Relaxed structures from a DFT study of the C vacancy at the Si core of the basal 30° Shockley partial in SiC (P63mc)

They can include metastable forms and reference structures, such as a clean host or a free molecule. Learned potentials proposed many of the starting structures, and made any amorphous part.

The defect in the dipole's cell (C447Si448, charge +1, net moment 1 μB), relaxed in r2SCAN:
895
Lattice="19.1785 -20.1684 -0.681 18.2296 20.1684 0.7312 0 0 12.3107" pbc="T T T"
C 20.743 -0.308 0.021
Si 11.872 0.265 0.049
Si 17.155 0.312 0.037
Si 20.832 -2.197 0.146
C 15.405 -0.329 0.092
C 17.263 -17.957 0.185
Si 20.832 -17.333 0.192
C 20.885 -15.443 0.247
Si 19.11 -4.728 0.236
C 19.067 -2.831 0.166
C 24.439 -2.805 0.22
Si 15.498 -2.218 0.198
C 15.549 -15.434 0.278
Si 19.112 -14.809 0.256
C 19.14 -12.914 0.289
C 24.501 -12.929 0.317
Si 15.585 -12.287 0.321
Si 20.925 -12.292 0.292
C 15.593 -10.403 0.324
C 20.932 -10.399 0.306
Si 17.37 -9.771 0.304
Si 22.714 -9.767 0.329
C 17.364 -7.878 0.289
C 22.708 -7.863 0.327
Si 15.584 -7.26 0.301
Si 20.92 -7.246 0.291
C 15.566 -5.374 0.275
C 20.903 -5.351 0.251
Si 13.785 -4.754 0.314
Si 24.474 -4.72 0.298
C 13.748 -2.861 0.278
Si 10.252 -2.317 0.338
C 13.805 -12.902 0.358
C 10.257 -10.388 0.423
C 26.288 -10.407 0.39
Si 12.037 -9.771 0.373
C 12.034 -7.89 0.356
Si 10.254 -7.283 0.416
Si 26.286 -7.228 0.404
C 10.251 -5.411 0.422
C 26.281 -5.309 0.384
Si 26.225 -2.257 0.368
Si 28.072 -9.775 0.456
C 28.068 -7.86 0.484
Si 8.48 -4.782 0.495
Si 29.891 -4.701 0.547
C 8.488 -2.905 0.536
C 31.667 -5.349 0.598
C 29.923 -2.798 0.602
Si 4.997 -2.221 0.65
Si 8.667 0.248 0.593
C 3.217 -2.843 0.664
Si 31.741 -2.19 0.684
C 5.071 -0.327 0.748
C 31.836 -0.293 0.814
Si 3.321 0.312 0.775
Si 35.411 0.322 0.83
Si 30.092 0.36 0.865
C 3.422 2.202 0.872
Si 7.05 2.786 0.939
C 8.848 2.114 0.991
C 30.194 2.248 1.006
Si 33.735 2.847 0.951
C 7.09 4.684 0.997
Si 5.303 5.335 0.965
Si 7.112 7.855 1.044
Si 28.48 2.97 1.122
Si 10.7 5.294 1.124
Si 32.017 5.377 1.059
C 10.691 7.21 1.127
C 28.484 4.823 1.152
Si 26.71 5.429 1.234
C 26.708 7.301 1.228
Si 12.474 7.851 1.208
Si 28.488 7.909 1.167
C 12.465 9.753 1.218
Si 24.926 10.403 1.225
C 24.928 12.283 1.222
C 25.018 2.192 1.279
C 12.501 4.683 1.261
C 23.193 4.739 1.317
Si 16.08 5.35 1.33
Si 21.408 5.369 1.342
C 16.055 7.246 1.285
C 21.388 7.261 1.309
Si 17.829 7.877 1.305
Si 23.154 7.901 1.283
C 17.818 9.766 1.293
C 23.149 9.779 1.264
Si 14.249 10.389 1.263
Si 19.596 10.401 1.292
C 14.251 12.291 1.283
C 19.602 12.294 1.299
Si 12.471 12.921 1.251
Si 17.826 12.916 1.308
Si 23.158 12.911 1.269
C 17.849 14.806 1.338
C 23.173 14.793 1.3
Si 16.078 15.439 1.337
Si 21.408 15.433 1.336
C 14.346 2.189 1.426
C 19.716 2.215 1.429
Si 12.528 2.785 1.357
Si 17.923 2.838 1.429
Si 23.228 2.848 1.361
C 17.87 4.726 1.36
C 16.125 17.334 1.396
Si 17.917 17.964 1.414
C 23.373 -0.32 1.538
Si 19.822 0.322 1.54
Si 25.11 0.28 1.526
C 17.993 19.859 1.491
C 18.075 -0.321 1.58
Si 14.459 0.299 1.604
C 19.926 -17.959 1.716
Si 18.163 -17.329 1.733
C 16.402 -2.845 1.736
C 21.734 -2.829 1.712
Si 18.158 -2.21 1.693
Si 23.497 -2.204 1.723
C 12.669 -0.351 1.697
C 18.212 -15.44 1.789
Si 16.445 -14.805 1.817
Si 21.791 -14.817 1.796
C 21.818 -12.918 1.829
Si 18.251 -12.29 1.833
C 18.26 -10.401 1.841
Si 20.039 -9.769 1.842
C 14.696 -7.879 1.849
C 20.033 -7.872 1.831
Si 18.249 -7.253 1.821
C 18.23 -5.364 1.786
C 23.583 -5.341 1.837
Si 16.445 -4.738 1.797
Si 21.781 -4.726 1.789
Si 12.832 -2.233 1.81
C 16.47 -12.912 1.85
Si 12.924 -12.273 1.908
Si 23.606 -12.298 1.853
C 12.927 -10.397 1.903
C 23.609 -10.4 1.874
Si 14.703 -9.77 1.866
Si 25.393 -9.769 1.921
C 25.388 -7.855 1.932
Si 12.914 -7.264 1.884
Si 23.597 -7.241 1.873
C 12.897 -5.378 1.869
Si 11.116 -4.756 1.944
Si 27.198 -4.704 1.944
C 27.22 -2.779 1.9
Si 9.364 -9.771 1.971
C 9.362 -7.896 1.961
Si 7.589 -7.273 2.021
Si 28.97 -7.238 2.041
C 7.598 -5.398 2.045
C 11.071 -2.83 1.952
C 28.981 -5.331 2.059
Si 5.838 -4.748 2.104
Si 7.665 -2.258 2.117
Si 29.05 -2.171 2.147
Si 32.578 -4.722 2.159
C 5.875 -2.855 2.163
C 32.622 -2.823 2.221
Si 2.344 -2.208 2.214
C 7.826 -0.366 2.196
Si 34.424 -2.201 2.261
C 2.414 -0.313 2.291
Si 0.661 0.319 2.312
Si 6.024 0.287 2.277
Si 27.562 0.524 2.309
C 29.205 -0.286 2.392
C 34.5 -0.305 2.354
Si 32.739 0.332 2.382
C 6.124 2.174 2.445
Si 4.342 2.818 2.429
C 32.836 2.22 2.482
Si 31.088 2.865 2.548
C 4.393 4.712 2.488
Si 9.783 2.726 2.621
C 9.793 4.644 2.627
C 31.122 4.751 2.602
Si 8.002 5.306 2.561
C 8.009 7.219 2.588
C 27.609 2.335 2.669
Si 29.369 5.419 2.681
C 29.375 7.295 2.695
Si 9.794 7.845 2.656
C 9.788 9.752 2.684
Si 11.571 10.387 2.749
Si 25.852 2.903 2.807
C 25.823 4.776 2.782
Si 13.398 5.328 2.802
Si 24.053 5.395 2.84
C 13.377 7.23 2.763
C 24.044 7.279 2.817
Si 15.156 7.865 2.812
Si 20.495 7.885 2.845
Si 25.816 7.908 2.772
C 15.144 9.759 2.808
C 20.486 9.77 2.828
C 25.815 9.779 2.755
Si 16.925 10.395 2.829
Si 22.261 10.405 2.808
C 11.572 12.295 2.776
C 16.93 12.292 2.842
C 22.266 12.292 2.81
Si 15.151 12.915 2.831
Si 20.494 12.917 2.838
C 11.611 2.135 2.899
C 22.367 2.222 2.926
C 15.195 4.713 2.87
C 20.533 4.734 2.893
Si 18.748 5.361 2.891
C 18.723 7.255 2.851
C 15.173 14.809 2.861
C 20.514 14.803 2.869
Si 18.746 15.437 2.886
C 18.79 17.331 2.943
C 17.046 2.205 2.978
Si 15.244 2.823 2.953
Si 20.581 2.847 2.953
C 15.414 -0.334 3.136
C 20.715 -0.315 3.1
C 26.055 -0.284 3.058
Si 17.159 0.311 3.094
Si 22.457 0.333 3.067
C 19.056 -2.835 3.248
Si 20.817 -2.204 3.228
C 17.262 -17.957 3.261
Si 20.833 -17.334 3.268
C 20.885 -15.443 3.325
Si 19.112 -14.81 3.333
C 15.567 -5.375 3.35
C 20.898 -5.357 3.333
Si 19.106 -4.731 3.316
C 13.749 -2.866 3.335
C 24.45 -2.803 3.29
Si 15.498 -2.222 3.262
Si 26.238 -2.156 3.349
Si 11.797 0.255 3.298
C 15.549 -15.434 3.354
C 13.805 -12.903 3.435
C 19.139 -12.914 3.367
C 24.499 -12.926 3.394
Si 15.585 -12.287 3.397
Si 20.924 -12.292 3.37
C 15.593 -10.403 3.399
C 20.931 -10.4 3.384
Si 12.037 -9.772 3.449
Si 17.37 -9.772 3.38
Si 22.713 -9.769 3.408
C 12.034 -7.891 3.433
C 17.364 -7.879 3.365
C 22.706 -7.866 3.406
Si 15.584 -7.26 3.378
Si 20.918 -7.249 3.371
Si 13.786 -4.757 3.386
Si 24.478 -4.708 3.378
C 10.256 -10.389 3.501
C 26.288 -10.408 3.469
Si 28.072 -9.777 3.534
Si 10.254 -7.284 3.484
Si 26.285 -7.231 3.485
C 10.25 -5.414 3.492
C 26.28 -5.32 3.463
C 28.068 -7.863 3.561
Si 8.477 -4.788 3.584
Si 29.894 -4.705 3.632
C 8.476 -2.915 3.646
Si 10.232 -2.315 3.599
C 31.67 -5.351 3.676
C 3.217 -2.843 3.736
C 29.93 -2.8 3.694
Si 4.998 -2.22 3.719
Si 31.743 -2.188 3.769
C 5.079 -0.326 3.792
Si 3.325 0.312 3.833
Si 8.595 0.262 3.842
C 31.829 -0.293 3.909
Si 35.412 0.322 3.905
C 3.424 2.201 3.947
Si 30.072 0.359 3.971
Si 7.036 2.801 4.024
Si 33.735 2.847 4.027
Si 5.299 5.34 4.044
C 8.813 2.138 4.087
C 30.195 2.24 4.087
C 7.082 4.694 4.077
Si 32.017 5.377 4.136
Si 7.112 7.855 4.122
C 10.222 -0.505 4.162
Si 28.469 2.919 4.203
C 28.479 4.793 4.225
Si 10.702 5.294 4.199
C 10.692 7.209 4.203
Si 28.486 7.909 4.242
C 12.507 4.687 4.332
Si 26.709 5.412 4.305
C 26.708 7.291 4.3
Si 12.475 7.849 4.286
C 12.466 9.751 4.297
C 23.15 9.778 4.34
Si 14.249 10.388 4.341
Si 24.926 10.404 4.301
C 24.929 12.284 4.298
Si 12.473 12.92 4.329
Si 23.158 12.912 4.344
C 24.999 2.254 4.378
Si 12.541 2.795 4.428
Si 23.226 2.868 4.445
C 17.869 4.724 4.438
C 23.183 4.752 4.395
Si 16.079 5.348 4.408
Si 21.405 5.375 4.419
C 16.054 7.245 4.363
C 21.385 7.265 4.386
Si 17.829 7.876 4.383
Si 23.154 7.899 4.358
C 17.818 9.765 4.37
Si 19.596 10.4 4.369
C 14.252 12.29 4.361
C 19.602 12.293 4.376
Si 17.826 12.916 4.386
C 17.849 14.806 4.416
C 23.173 14.794 4.373
Si 16.078 15.438 4.415
Si 21.408 15.433 4.411
Si 25.101 0.366 4.533
C 14.364 2.191 4.498
C 19.713 2.214 4.509
Si 17.92 2.836 4.508
C 16.125 17.334 4.473
Si 17.917 17.964 4.491
C 23.363 -0.296 4.608
Si 19.806 0.32 4.624
C 17.992 19.859 4.568
C 18.053 -0.321 4.662
Si 14.545 0.298 4.668
C 19.928 -17.961 4.794
Si 18.163 -17.33 4.81
C 16.389 -2.842 4.816
C 21.737 -2.824 4.785
Si 18.148 -2.21 4.773
Si 23.504 -2.183 4.786
C 12.855 -0.366 4.755
C 18.212 -15.441 4.866
Si 16.444 -14.805 4.895
Si 21.788 -14.813 4.875
C 16.469 -12.912 4.928
C 21.816 -12.915 4.907
Si 18.251 -12.29 4.911
Si 23.605 -12.298 4.932
C 18.259 -10.402 4.919
Si 14.708 -9.776 4.943
Si 20.038 -9.77 4.92
C 14.707 -7.892 4.926
C 20.031 -7.873 4.911
Si 18.247 -7.253 4.9
C 12.931 -5.417 4.946
C 18.226 -5.364 4.866
C 23.583 -5.342 4.912
Si 16.439 -4.737 4.876
Si 21.784 -4.722 4.865
C 27.198 -2.747 4.936
Si 12.879 -2.26 4.884
Si 12.924 -12.273 4.983
C 12.928 -10.396 4.981
C 23.609 -10.4 4.954
Si 9.366 -9.767 5.049
Si 25.393 -9.768 5
C 9.365 -7.888 5.039
C 25.388 -7.856 5.012
Si 12.932 -7.284 4.961
Si 23.598 -7.239 4.95
Si 11.156 -4.836 5.018
Si 27.191 -4.675 5.007
C 11.172 -3.007 5.022
Si 7.588 -7.275 5.099
Si 28.967 -7.233 5.118
C 7.59 -5.403 5.125
C 28.974 -5.326 5.137
Si 5.828 -4.754 5.183
Si 32.581 -4.724 5.237
C 5.843 -2.868 5.242
Si 7.602 -2.25 5.199
Si 29.022 -2.152 5.228
C 32.629 -2.827 5.299
Si 2.351 -2.208 5.292
Si 34.428 -2.201 5.338
C 7.615 -0.357 5.296
C 2.431 -0.313 5.367
C 34.512 -0.306 5.428
Si 0.667 0.317 5.389
Si 5.928 0.303 5.368
C 29.152 -0.263 5.491
Si 32.76 0.332 5.453
C 6.1 2.188 5.525
Si 4.331 2.83 5.509
C 32.84 2.22 5.559
Si 31.092 2.865 5.622
C 4.387 4.719 5.566
Si 8.004 5.307 5.638
Si 9.802 2.739 5.689
C 9.799 4.651 5.705
C 31.122 4.751 5.677
Si 29.37 5.421 5.747
C 8.009 7.219 5.667
Si 9.794 7.844 5.734
C 27.589 2.373 5.756
C 13.376 7.227 5.842
C 29.375 7.296 5.767
Si 25.817 7.91 5.846
C 9.788 9.751 5.762
C 25.816 9.782 5.83
Si 11.571 10.388 5.827
C 10.248 -0.514 5.902
Si 25.839 2.936 5.884
C 25.821 4.801 5.866
Si 13.396 5.324 5.883
Si 24.051 5.406 5.917
C 18.723 7.256 5.928
C 24.042 7.287 5.895
Si 15.155 7.864 5.89
Si 20.494 7.887 5.923
C 15.144 9.758 5.886
C 20.486 9.772 5.906
Si 16.925 10.394 5.907
Si 22.262 10.406 5.884
C 11.57 12.297 5.853
C 16.93 12.291 5.92
C 22.268 12.294 5.887
Si 15.152 12.914 5.909
Si 20.494 12.917 5.915
C 15.176 14.807 5.939
C 20.515 14.804 5.946
C 11.642 2.154 5.958
C 22.365 2.23 6.007
Si 15.241 2.822 6.034
Si 20.583 2.85 6.032
C 15.194 4.712 5.951
C 20.532 4.737 5.971
Si 18.748 5.362 5.968
Si 18.747 15.438 5.964
C 18.792 17.332 6.021
C 25.95 -0.291 6.06
Si 22.458 0.337 6.131
Si 27.59 0.557 6.122
C 17.044 2.206 6.061
C 15.408 -0.329 6.249
C 20.716 -0.313 6.179
Si 11.873 0.265 6.205
Si 17.158 0.312 6.196
C 17.262 -17.958 6.34
Si 20.831 -17.334 6.348
C 19.058 -2.834 6.323
Si 20.82 -2.202 6.302
C 15.547 -15.435 6.432
C 20.884 -15.443 6.403
Si 19.111 -14.81 6.411
C 19.139 -12.914 6.445
Si 20.924 -12.292 6.448
C 17.364 -7.878 6.445
Si 20.919 -7.247 6.449
C 15.566 -5.374 6.432
C 20.9 -5.355 6.41
Si 19.107 -4.73 6.393
C 13.748 -2.861 6.434
C 24.435 -2.804 6.361
Si 15.498 -2.218 6.354
Si 26.208 -2.143 6.383
C 13.803 -12.903 6.513
C 24.502 -12.929 6.472
Si 15.584 -12.287 6.476
C 15.592 -10.403 6.479
C 20.932 -10.399 6.462
C 26.289 -10.407 6.547
Si 12.038 -9.771 6.528
Si 17.369 -9.772 6.459
Si 22.713 -9.767 6.486
C 12.035 -7.89 6.511
C 22.707 -7.864 6.485
Si 15.584 -7.26 6.457
C 26.281 -5.305 6.535
Si 13.785 -4.754 6.469
Si 24.474 -4.703 6.451
Si 10.252 -2.317 6.494
C 10.258 -10.388 6.578
Si 28.072 -9.774 6.612
C 28.067 -7.859 6.639
Si 10.254 -7.282 6.572
Si 26.286 -7.22 6.561
C 10.251 -5.411 6.577
Si 8.48 -4.783 6.651
Si 29.895 -4.702 6.704
C 8.488 -2.905 6.691
Si 8.667 0.248 6.748
C 31.671 -5.351 6.754
C 3.216 -2.844 6.82
C 29.935 -2.802 6.761
Si 4.996 -2.221 6.805
Si 31.75 -2.192 6.842
C 5.07 -0.327 6.903
Si 3.321 0.312 6.931
C 31.874 -0.297 6.978
Si 30.142 0.347 7.042
Si 35.41 0.321 6.985
C 3.421 2.202 7.027
C 8.848 2.114 7.146
Si 7.05 2.786 7.094
Si 33.734 2.845 7.106
Si 5.303 5.335 7.121
C 30.199 2.244 7.162
C 7.09 4.684 7.153
Si 32.015 5.376 7.214
Si 7.112 7.856 7.2
Si 28.482 2.979 7.276
C 28.489 4.831 7.303
Si 10.7 5.294 7.28
C 10.692 7.21 7.283
Si 28.489 7.91 7.319
C 12.501 4.683 7.416
Si 26.713 5.436 7.379
C 16.054 7.246 7.441
C 26.709 7.307 7.377
Si 12.474 7.851 7.364
Si 23.153 7.903 7.436
C 12.465 9.752 7.374
C 17.818 9.766 7.448
C 23.149 9.78 7.418
Si 14.249 10.389 7.419
Si 19.596 10.402 7.447
Si 24.926 10.404 7.379
C 14.252 12.291 7.438
C 24.928 12.283 7.376
Si 12.473 12.921 7.406
Si 23.158 12.911 7.423
C 25.003 2.261 7.455
Si 12.528 2.785 7.512
Si 23.228 2.874 7.522
C 17.87 4.726 7.516
C 23.184 4.758 7.473
Si 16.08 5.35 7.485
Si 21.405 5.378 7.497
C 21.385 7.267 7.464
Si 17.829 7.877 7.46
C 19.602 12.294 7.454
Si 17.826 12.916 7.463
C 17.849 14.806 7.494
C 23.173 14.794 7.455
Si 16.078 15.439 7.493
Si 21.408 15.433 7.491
Si 25.078 0.364 7.589
C 14.347 2.189 7.581
C 19.717 2.216 7.588
Si 17.924 2.838 7.586
C 16.124 17.335 7.552
Si 17.917 17.964 7.57
C 17.992 19.859 7.646
C 18.08 -0.32 7.745
C 23.358 -0.295 7.698
Si 19.829 0.324 7.708
Si 14.46 0.299 7.761
C 19.925 -17.96 7.872
Si 18.162 -17.329 7.888
C 18.211 -15.44 7.944
C 18.231 -5.363 7.945
Si 21.785 -4.719 7.943
C 16.404 -2.844 7.894
C 21.738 -2.822 7.863
Si 18.16 -2.209 7.852
Si 23.504 -2.182 7.861
C 12.67 -0.351 7.853
Si 16.444 -14.805 7.972
Si 21.791 -14.817 7.952
C 16.469 -12.913 8.006
C 21.818 -12.917 7.985
Si 18.251 -12.29 7.988
Si 23.606 -12.297 8.009
C 18.26 -10.401 7.997
C 23.61 -10.398 8.03
Si 14.703 -9.77 8.021
Si 20.039 -9.769 7.998
C 14.696 -7.879 8.004
C 20.033 -7.871 7.989
Si 12.915 -7.264 8.039
Si 18.249 -7.252 7.978
Si 23.598 -7.234 8.028
C 12.897 -5.377 8.024
C 23.585 -5.335 7.991
Si 16.445 -4.738 7.953
C 27.206 -2.721 8.004
Si 12.833 -2.233 7.966
Si 12.924 -12.272 8.063
C 12.928 -10.396 8.059
Si 9.365 -9.77 8.126
Si 25.394 -9.764 8.077
C 9.363 -7.896 8.116
C 25.389 -7.848 8.089
Si 11.116 -4.756 8.1
Si 27.193 -4.657 8.077
C 11.071 -2.83 8.107
Si 7.59 -7.273 8.176
Si 28.966 -7.228 8.194
C 7.598 -5.398 8.2
C 28.974 -5.319 8.213
Si 5.838 -4.748 8.26
Si 32.577 -4.723 8.316
C 5.875 -2.855 8.318
Si 7.665 -2.258 8.273
Si 29.049 -2.158 8.299
C 32.621 -2.824 8.383
Si 2.344 -2.208 8.37
Si 34.424 -2.201 8.42
C 7.826 -0.366 8.351
C 2.413 -0.313 8.447
Si 6.023 0.287 8.432
C 34.508 -0.306 8.516
Si 0.66 0.319 8.468
Si 32.751 0.33 8.548
Si 27.65 0.562 8.472
C 29.275 -0.291 8.583
C 6.124 2.174 8.6
C 32.838 2.219 8.641
Si 4.342 2.818 8.584
C 4.393 4.712 8.643
Si 31.09 2.864 8.706
Si 8.002 5.306 8.717
C 8.009 7.219 8.744
C 27.621 2.378 8.841
Si 9.782 2.726 8.777
C 9.793 4.644 8.783
C 31.121 4.751 8.759
Si 29.37 5.423 8.837
Si 9.794 7.846 8.812
C 9.788 9.753 8.84
Si 25.863 2.957 8.944
C 25.832 4.816 8.935
C 13.377 7.23 8.918
C 29.375 7.298 8.851
Si 25.818 7.912 8.926
C 25.816 9.782 8.91
Si 11.57 10.39 8.904
C 11.569 12.299 8.93
C 15.195 4.713 9.025
C 20.532 4.738 9.049
Si 13.398 5.328 8.957
Si 18.747 5.363 9.046
Si 24.054 5.411 8.993
C 18.723 7.256 9.006
C 24.043 7.291 8.972
Si 15.156 7.866 8.968
Si 20.493 7.889 9
C 15.144 9.759 8.964
C 20.486 9.773 8.984
Si 16.925 10.395 8.985
Si 22.262 10.407 8.962
C 16.93 12.292 8.998
C 22.267 12.293 8.965
Si 15.151 12.915 8.987
Si 20.494 12.917 8.993
C 15.173 14.809 9.018
C 20.514 14.803 9.024
Si 18.746 15.437 9.042
C 26.08 -0.236 9.119
C 11.611 2.135 9.054
C 17.045 2.206 9.135
C 22.37 2.236 9.086
Si 15.244 2.824 9.109
Si 20.583 2.851 9.111
C 18.789 17.331 9.099
Si 22.501 0.349 9.23
C 15.415 -0.333 9.293
C 20.747 -0.307 9.277
Si 17.161 0.312 9.253
C 17.263 -17.957 9.418
Si 20.833 -17.334 9.423
C 19.067 -2.829 9.406
C 24.456 -2.784 9.433
Si 15.499 -2.221 9.419
Si 20.834 -2.196 9.385
C 15.549 -15.434 9.51
C 20.885 -15.443 9.48
Si 19.111 -14.81 9.489
C 19.14 -12.914 9.522
C 24.5 -12.925 9.55
Si 20.925 -12.292 9.525
C 20.932 -10.399 9.539
Si 17.37 -9.771 9.536
C 17.364 -7.878 9.521
Si 15.584 -7.26 9.534
Si 20.92 -7.244 9.527
C 15.567 -5.374 9.506
C 20.903 -5.349 9.49
Si 13.786 -4.756 9.542
Si 19.11 -4.726 9.472
Si 24.481 -4.689 9.524
C 13.749 -2.865 9.491
Si 26.228 -2.102 9.457
Si 11.796 0.255 9.454
C 13.805 -12.902 9.591
Si 15.585 -12.287 9.552
C 15.593 -10.403 9.554
C 26.289 -10.406 9.624
Si 12.038 -9.771 9.604
Si 22.714 -9.767 9.563
C 12.035 -7.89 9.589
C 22.707 -7.863 9.561
Si 10.254 -7.284 9.64
Si 26.287 -7.215 9.637
C 10.249 -5.414 9.647
C 26.285 -5.291 9.611
C 10.257 -10.386 9.657
Si 28.071 -9.772 9.689
C 28.067 -7.856 9.716
Si 8.477 -4.788 9.739
C 31.665 -5.349 9.833
Si 29.888 -4.699 9.785
C 8.476 -2.915 9.802
Si 10.231 -2.315 9.754
C 3.217 -2.843 9.891
C 29.916 -2.8 9.855
Si 4.998 -2.22 9.874
Si 31.736 -2.187 9.929
C 5.079 -0.326 9.947
Si 3.325 0.312 9.988
Si 8.595 0.262 9.997
C 31.837 -0.292 10.082
Si 35.414 0.321 10.066
Si 30.079 0.36 10.138
C 3.424 2.201 10.102
C 8.813 2.138 10.242
C 30.198 2.243 10.25
Si 7.036 2.801 10.179
Si 33.736 2.847 10.184
C 7.082 4.694 10.232
Si 5.299 5.341 10.199
C 10.221 -0.505 10.317
Si 32.017 5.378 10.292
Si 7.112 7.856 10.277
Si 28.475 2.936 10.366
C 28.483 4.807 10.39
Si 10.702 5.295 10.354
C 10.692 7.21 10.359
Si 12.474 7.851 10.441
Si 28.488 7.912 10.399
C 25.006 2.338 10.504
C 12.506 4.688 10.487
Si 26.713 5.428 10.463
C 16.054 7.245 10.519
C 21.383 7.271 10.541
C 26.709 7.302 10.459
Si 17.829 7.877 10.538
Si 23.152 7.904 10.514
C 12.465 9.753 10.452
C 17.818 9.766 10.526
C 23.15 9.781 10.496
Si 14.249 10.389 10.496
Si 19.596 10.401 10.525
Si 24.927 10.405 10.457
C 14.25 12.292 10.516
C 19.602 12.294 10.532
C 24.929 12.285 10.453
Si 12.47 12.922 10.483
Si 17.826 12.916 10.541
Si 23.158 12.912 10.499
C 23.173 14.794 10.528
Si 25.253 0.498 10.623
Si 12.54 2.795 10.583
Si 23.224 2.892 10.592
C 17.869 4.725 10.594
C 23.181 4.77 10.55
Si 16.079 5.348 10.563
Si 21.403 5.383 10.573
C 17.849 14.806 10.572
Si 16.078 15.438 10.571
Si 21.408 15.433 10.566
C 16.125 17.334 10.63
Si 17.917 17.964 10.648
C 14.363 2.191 10.653
C 19.713 2.216 10.665
Si 17.921 2.836 10.664
C 17.994 19.859 10.726
C 18.06 -0.318 10.82
C 23.498 -0.266 10.807
Si 14.543 0.298 10.822
Si 19.817 0.323 10.783
C 19.929 -17.961 10.949
C 21.767 -2.805 10.943
Si 18.153 -2.207 10.928
Si 23.545 -2.163 10.94
C 12.853 -0.366 10.91
Si 18.164 -17.33 10.966
C 18.213 -15.44 11.022
Si 21.788 -14.813 11.03
C 18.227 -5.362 11.021
Si 16.44 -4.736 11.031
Si 21.794 -4.711 11.02
C 16.393 -2.84 10.972
Si 12.878 -2.26 11.039
Si 16.445 -14.805 11.05
C 16.469 -12.911 11.084
C 21.817 -12.915 11.062
Si 12.924 -12.271 11.14
Si 18.251 -12.29 11.066
Si 23.606 -12.297 11.087
C 12.929 -10.395 11.136
C 18.259 -10.401 11.074
C 23.61 -10.398 11.108
Si 14.708 -9.775 11.099
Si 20.038 -9.769 11.075
C 14.707 -7.892 11.082
C 20.031 -7.871 11.065
Si 12.932 -7.284 11.117
Si 18.247 -7.252 11.055
Si 23.599 -7.237 11.103
C 12.931 -5.417 11.101
C 23.59 -5.335 11.063
C 27.163 -2.669 11.118
Si 9.366 -9.766 11.205
Si 25.394 -9.766 11.153
C 9.365 -7.888 11.194
C 25.39 -7.85 11.164
Si 11.156 -4.836 11.174
Si 27.176 -4.66 11.165
C 11.171 -3.007 11.177
Si 7.588 -7.274 11.255
Si 28.961 -7.228 11.273
C 7.59 -5.403 11.28
C 28.962 -5.312 11.293
Si 5.828 -4.754 11.338
Si 32.579 -4.724 11.392
C 5.843 -2.868 11.398
Si 7.602 -2.25 11.354
Si 2.351 -2.208 11.447
Si 29.007 -2.137 11.383
C 32.625 -2.827 11.456
Si 34.426 -2.201 11.495
C 7.615 -0.357 11.451
C 2.432 -0.313 11.523
Si 0.669 0.317 11.545
Si 5.927 0.303 11.523
C 34.512 -0.306 11.59
C 29.071 -0.247 11.636
Si 32.759 0.333 11.615
C 6.1 2.188 11.68
C 32.841 2.221 11.718
Si 4.332 2.83 11.664
C 4.387 4.719 11.721
Si 9.801 2.739 11.844
Si 31.094 2.869 11.78
C 31.123 4.754 11.836
Si 8.004 5.307 11.793
C 8.009 7.22 11.821
C 27.583 2.381 11.921
C 9.799 4.652 11.86
Si 29.371 5.424 11.909
C 29.376 7.298 11.927
Si 9.794 7.845 11.889
C 9.788 9.753 11.917
Si 25.842 2.961 12.034
C 25.819 4.815 12.028
Si 13.396 5.325 12.038
C 13.376 7.228 11.997
Si 15.155 7.865 12.046
Si 25.817 7.911 12.005
C 15.144 9.759 12.041
C 25.816 9.783 11.988
Si 11.569 10.391 11.982
Si 22.262 10.407 12.041
C 11.566 12.303 12.008
C 22.268 12.294 12.043
C 10.247 -0.514 12.057
Si 27.37 0.533 12.12
C 11.641 2.154 12.114
C 15.194 4.712 12.106
C 20.534 4.736 12.125
Si 18.748 5.362 12.124
Si 24.048 5.412 12.074
C 18.724 7.256 12.084
C 24.041 7.291 12.052
Si 20.495 7.887 12.079
C 20.487 9.772 12.063
Si 16.925 10.394 12.062
C 16.93 12.291 12.075
Si 15.151 12.915 12.064
Si 20.495 12.917 12.071
C 15.174 14.808 12.095
C 20.516 14.804 12.102
Si 18.748 15.437 12.12
C 17.043 2.206 12.216
C 22.372 2.23 12.153
Si 15.24 2.823 12.189
Si 20.584 2.85 12.185
C 18.793 17.332 12.176
Si 22.496 0.343 12.283
